Relaxed structures from a DFT study of Ti on Al's site paired with one Al vacancy in Al3Ti (I4/mmm)

They can include metastable forms and reference structures, such as a clean host or a free molecule. Learned potentials proposed many of the starting structures, and made any amorphous part.

A periodic cell (Al79Ti28), relaxed in r2SCAN:
107
Lattice="-11.474 0 0 0 11.474 0 5.737 -5.737 -12.8422" pbc="T T T"
Ti -5.736 -5.735 -12.837
Ti -1.917 -5.733 -12.836
Al -3.826 -3.823 -12.822
Al 3.821 -3.824 -12.839
Ti -5.737 -1.914 -12.835
Ti -1.913 -1.914 -12.832
Al -3.826 0.001 -12.84
Al -3.826 3.823 -12.84
Al -5.74 -3.823 -10.693
Al -1.911 -3.825 -10.685
Al 1.905 -3.825 -10.695
Al -3.822 -1.912 -10.684
Al -0.004 -1.912 -10.694
Al 3.817 -1.912 -10.696
Al -5.74 -0.001 -10.704
Al -1.911 0.001 -10.696
Al 1.905 0.002 -10.707
Al -3.829 1.912 -10.703
Al -0.003 1.923 -10.72
Al 3.824 1.912 -10.713
Al -5.74 3.825 -10.701
Al -1.919 3.825 -10.704
Al 1.916 3.825 -10.713
Al -3.829 5.738 -10.692
Al -0.002 5.726 -10.71
Al 3.824 5.738 -10.703
Ti -7.648 -3.82 -8.553
Ti -3.829 -0.007 -8.555
Ti -0.004 0.017 -8.566
Ti 3.818 -0.001 -8.569
Al -5.74 1.91 -8.559
Al -1.921 1.916 -8.563
Al 1.911 1.912 -8.575
Ti -3.832 3.832 -8.554
Ti 0.001 3.823 -8.572
Ti 3.822 3.823 -8.57
Al 1.912 5.741 -8.559
Ti -0.011 7.636 -8.552
Al -5.743 -1.91 -8.55
Al -1.898 -1.911 -8.494
Al 1.892 -1.914 -8.52
Al -5.743 5.739 -8.544
Al -1.917 5.734 -8.55
Ti -3.829 7.653 -8.533
Al -7.679 -1.906 -6.418
Al -3.816 -1.894 -6.397
Al -5.747 0.011 -6.425
Al -1.878 0.001 -6.431
Al 1.864 -0.038 -6.427
Al -7.678 1.895 -6.43
Al -3.818 1.903 -6.431
Al 0.009 1.905 -6.437
Al -5.75 3.813 -6.427
Al -1.907 3.812 -6.429
Al 1.913 3.819 -6.432
Al -7.68 5.749 -6.426
Al -3.814 5.734 -6.395
Al 0.012 5.741 -6.431
Al -5.753 7.652 -6.393
Al -1.868 7.669 -6.404
Al 1.866 7.691 -6.426
Ti -9.553 -1.91 -4.277
Ti -5.786 -1.867 -4.282
Ti -1.858 -1.866 -4.298
Al -7.668 0.017 -4.288
Al -3.821 0.003 -4.29
Al 0.019 0.011 -4.325
Ti -5.74 1.914 -4.282
Ti -1.91 1.915 -4.282
Ti 1.912 1.916 -4.28
Al -7.665 3.811 -4.288
Al -3.825 3.82 -4.288
Al 0.015 3.808 -4.282
Ti -5.779 5.693 -4.283
Ti -1.866 5.687 -4.281
Ti 1.91 5.732 -4.28
Al -7.657 7.647 -4.287
Ti -3.812 7.658 -4.29
Al 0.009 7.655 -4.32
Al -3.824 5.724 -2.17
Al -5.749 7.647 -2.172
Al -1.896 7.654 -2.175
Al -3.83 9.576 -2.169
Al -9.561 0.005 -2.138
Al -5.743 0.015 -2.14
Al -1.904 0.009 -2.146
Al -7.657 1.914 -2.132
Al -3.825 1.913 -2.136
Al 0.007 1.91 -2.138
Al -9.562 3.817 -2.13
Al -5.743 3.814 -2.139
Al -1.907 3.813 -2.136
Al -7.66 5.73 -2.138
Al 0.011 5.732 -2.141
Al -9.561 7.652 -2.138
Al -7.653 9.568 -2.131
Al 0.011 9.569 -2.145
Ti -3.823 -0.005 -0.012
Al -5.736 1.912 0.001
Ti -3.828 3.831 -0.007
Al -5.739 5.737 -0.014
Al -1.913 5.735 -0.013
Ti -7.646 7.649 -0.01
Ti -3.824 7.649 -0.031
Ti -0.007 7.65 -0.012
Al -5.738 9.563 -0.015
Al -1.911 9.564 -0.014

A periodic cell (Al79Ti28), relaxed in r2SCAN:
107
Lattice="-11.474 0 0 0 11.474 0 5.737 -5.737 -12.8422" pbc="T T T"
Ti -1.912 -5.736 -12.841
Ti 1.909 -5.733 -12.834
Al -0.001 -3.825 -12.833
Ti 1.909 -1.915 -12.84
Ti 1.913 1.909 -12.839
Al -5.742 -3.814 -10.696
Al -1.907 -3.814 -10.691
Al 1.911 -3.829 -10.701
Al -3.824 -1.912 -10.713
Al 0.005 -1.912 -10.699
Al 3.818 -1.912 -10.706
Al -5.742 -0.011 -10.704
Al -1.909 -0.011 -10.698
Al 1.913 0.003 -10.709
Al -3.826 1.91 -10.704
Al -0.001 1.914 -10.704
Al 3.827 1.914 -10.711
Al -5.737 3.825 -10.708
Al -1.915 3.825 -10.701
Al 1.913 3.825 -10.705
Al -3.824 5.739 -10.695
Al -0.001 5.734 -10.696
Al 3.825 5.734 -10.703
Ti 3.806 -3.829 -8.569
Al 1.91 -1.913 -8.558
Ti -3.827 0.002 -8.554
Ti 0.018 0.006 -8.571
Ti 3.812 0.006 -8.574
Al -5.748 1.917 -8.564
Al -1.902 1.918 -8.555
Al 1.915 1.918 -8.565
Ti -3.827 3.824 -8.557
Ti 0.003 3.825 -8.56
Ti 3.825 3.823 -8.563
Al -5.75 5.732 -8.554
Ti -3.824 7.646 -8.553
Ti 0.017 7.645 -8.562
Al -5.736 -1.913 -8.543
Al -1.909 -1.914 -8.53
Al -1.898 5.732 -8.54
Al 1.91 5.733 -8.547
Al -7.645 -1.914 -6.433
Ti -3.816 -1.913 -6.416
Al -0.004 -1.915 -6.412
Al -5.749 0.013 -6.424
Al -1.897 0.02 -6.423
Al 1.913 0.007 -6.425
Al -7.649 1.914 -6.425
Al -3.826 1.912 -6.414
Al 0.003 1.915 -6.426
Al -5.741 3.824 -6.423
Al -1.909 3.821 -6.422
Al 1.913 3.822 -6.421
Al -7.649 5.737 -6.42
Al -3.826 5.74 -6.41
Al 0 5.745 -6.396
Al -5.748 7.636 -6.424
Al -1.889 7.63 -6.406
Al 1.9 7.647 -6.399
Ti -9.546 -1.894 -4.291
Ti -1.926 -1.901 -4.294
Al -7.646 0.019 -4.289
Al -3.829 0.005 -4.301
Al 0.003 -0.018 -4.292
Ti -5.741 1.926 -4.273
Ti -1.898 1.933 -4.273
Ti 1.902 1.914 -4.283
Al -7.648 3.816 -4.279
Al -3.836 3.815 -4.269
Al 0.005 3.852 -4.281
Ti -9.552 5.721 -4.283
Ti -5.743 5.728 -4.273
Ti -1.925 5.698 -4.272
Al -7.684 7.639 -4.287
Al -3.796 7.646 -4.296
Ti -5.738 9.554 -4.289
Al -0.001 5.746 -2.167
Al -1.915 7.642 -2.172
Al -9.575 7.653 -2.171
Al -7.645 9.562 -2.151
Al -0.004 9.555 -2.173
Al -9.563 0.001 -2.144
Al -5.726 0.005 -2.145
Al -1.923 0.005 -2.148
Al -7.65 1.91 -2.138
Al -3.826 1.916 -2.135
Al 0.001 1.909 -2.14
Al -9.563 3.821 -2.141
Al -5.743 3.822 -2.133
Al -1.909 3.821 -2.135
Al -7.651 5.739 -2.142
Al -3.829 5.729 -2.137
Al -5.727 7.644 -2.146
Al -3.826 9.56 -2.133
Ti 0.001 -0.001 -0.001
Al -9.561 1.912 -0.002
Al -1.914 1.912 -0.001
Ti -7.647 3.823 -0.005
Ti -0.002 3.825 -0.008
Al -9.565 5.739 -0.019
Al -5.738 5.736 -0.003
Al -1.911 5.737 -0.019
Ti -7.653 7.65 -0.004
Ti -0.001 7.651 -0.012
Al -9.564 9.56 -0.02
Al -5.738 9.562 -0.004
Al -1.911 9.56 -0.02

A periodic cell (Al79Ti28), relaxed in r2SCAN:
107
Lattice="-11.474 0 0 0 11.474 0 5.737 -5.737 -12.8422" pbc="T T T"
Ti -1.914 -5.732 -12.836
Al -3.826 -3.825 -12.835
Ti -5.73 -1.915 -12.831
Al -5.739 -3.825 -10.699
Al -1.916 -3.815 -10.697
Al 1.919 -3.81 -10.693
Al -3.829 -1.911 -10.703
Al 0.004 -1.91 -10.714
Al 3.827 -1.913 -10.698
Al -5.74 -0.001 -10.708
Al -1.916 -0.008 -10.707
Al 1.919 -0.014 -10.701
Al -3.827 1.918 -10.707
Al 0.003 1.911 -10.707
Al 3.822 1.913 -10.712
Al -5.742 3.826 -10.704
Al -1.911 3.824 -10.707
Al 1.914 3.826 -10.707
Al -3.824 5.731 -10.699
Al 0.002 5.737 -10.698
Al 3.821 5.738 -10.701
Ti -7.629 -3.826 -8.562
Al -5.736 -1.911 -8.556
Al -1.912 -1.908 -8.575
Ti -7.638 0.004 -8.579
Ti -3.838 0.003 -8.562
Al -5.738 1.915 -8.567
Al -1.925 1.93 -8.567
Al 1.925 1.911 -8.564
Ti -7.647 3.827 -8.563
Ti -3.833 3.83 -8.561
Ti 0.011 3.819 -8.567
Al -1.919 5.716 -8.56
Al 1.923 5.741 -8.55
Al 1.907 -1.914 -8.502
Ti 0.001 -0.002 -8.548
Al -5.736 5.738 -8.544
Ti -3.832 7.643 -8.543
Ti -0.009 7.653 -8.537
Al -3.811 -1.882 -6.456
Al -1.925 0.107 -6.465
Al -1.899 7.549 -6.474
Al -7.654 -1.912 -6.434
Ti -0.071 -1.899 -6.399
Al -5.738 0.008 -6.42
Al 1.905 -0.008 -6.418
Al -7.656 1.902 -6.423
Al -3.844 1.917 -6.42
Al 0.024 1.914 -6.407
Al -5.75 3.824 -6.419
Al -1.915 3.806 -6.433
Al 1.93 3.82 -6.422
Al -3.829 5.721 -6.378
Al 0.024 5.712 -6.409
Al -7.656 5.754 -6.418
Al -5.724 7.659 -6.377
Al 1.891 7.662 -6.417
Ti -5.776 -1.884 -4.29
Ti 1.891 -1.916 -4.296
Al -3.689 -0.145 -4.271
Al -0.103 -0.075 -4.27
Al -7.664 0.011 -4.295
Ti -5.719 1.873 -4.283
Ti -1.922 1.932 -4.272
Ti 1.909 1.916 -4.273
Al -7.641 3.826 -4.282
Al -3.841 3.8 -4.279
Al 0.011 3.801 -4.268
Ti -5.728 5.747 -4.285
Ti -1.891 5.656 -4.274
Ti 1.883 5.737 -4.274
Al -7.668 7.64 -4.296
Al -0.159 7.745 -4.282
Ti -3.645 7.806 -4.294
Al -9.567 0.015 -2.155
Al -3.822 5.734 -2.186
Al -9.579 7.639 -2.16
Al -5.736 7.659 -2.195
Al -5.749 0.009 -2.149
Al -1.907 0.055 -2.116
Al -7.648 1.914 -2.145
Al -3.838 1.91 -2.141
Al 0.013 1.921 -2.14
Al -9.55 3.822 -2.137
Al -5.739 3.825 -2.144
Al -1.916 3.808 -2.128
Al -7.648 5.742 -2.149
Al 0.011 5.712 -2.141
Al -1.889 7.61 -2.11
Al -7.664 9.561 -2.149
Al -3.848 9.587 -2.116
Al 0.038 9.572 -2.109
Ti -3.826 -0.006 -0.012
Ti -0.004 0 -0.006
Al -5.734 1.913 -0.001
Al -1.917 1.919 -0.003
Ti -7.65 3.828 -0.007
Ti -3.829 3.832 -0.008
Al -9.565 5.741 -0.005
Al -5.734 5.742 -0.023
Al -1.912 5.729 -0.012
Ti -7.645 7.647 -0.009
Ti -3.823 7.653 -0.029
Ti -0.011 7.651 -0.016
Al -9.557 9.56 -0.009
Al -5.744 9.563 -0.018
Al -1.914 9.566 -0.007
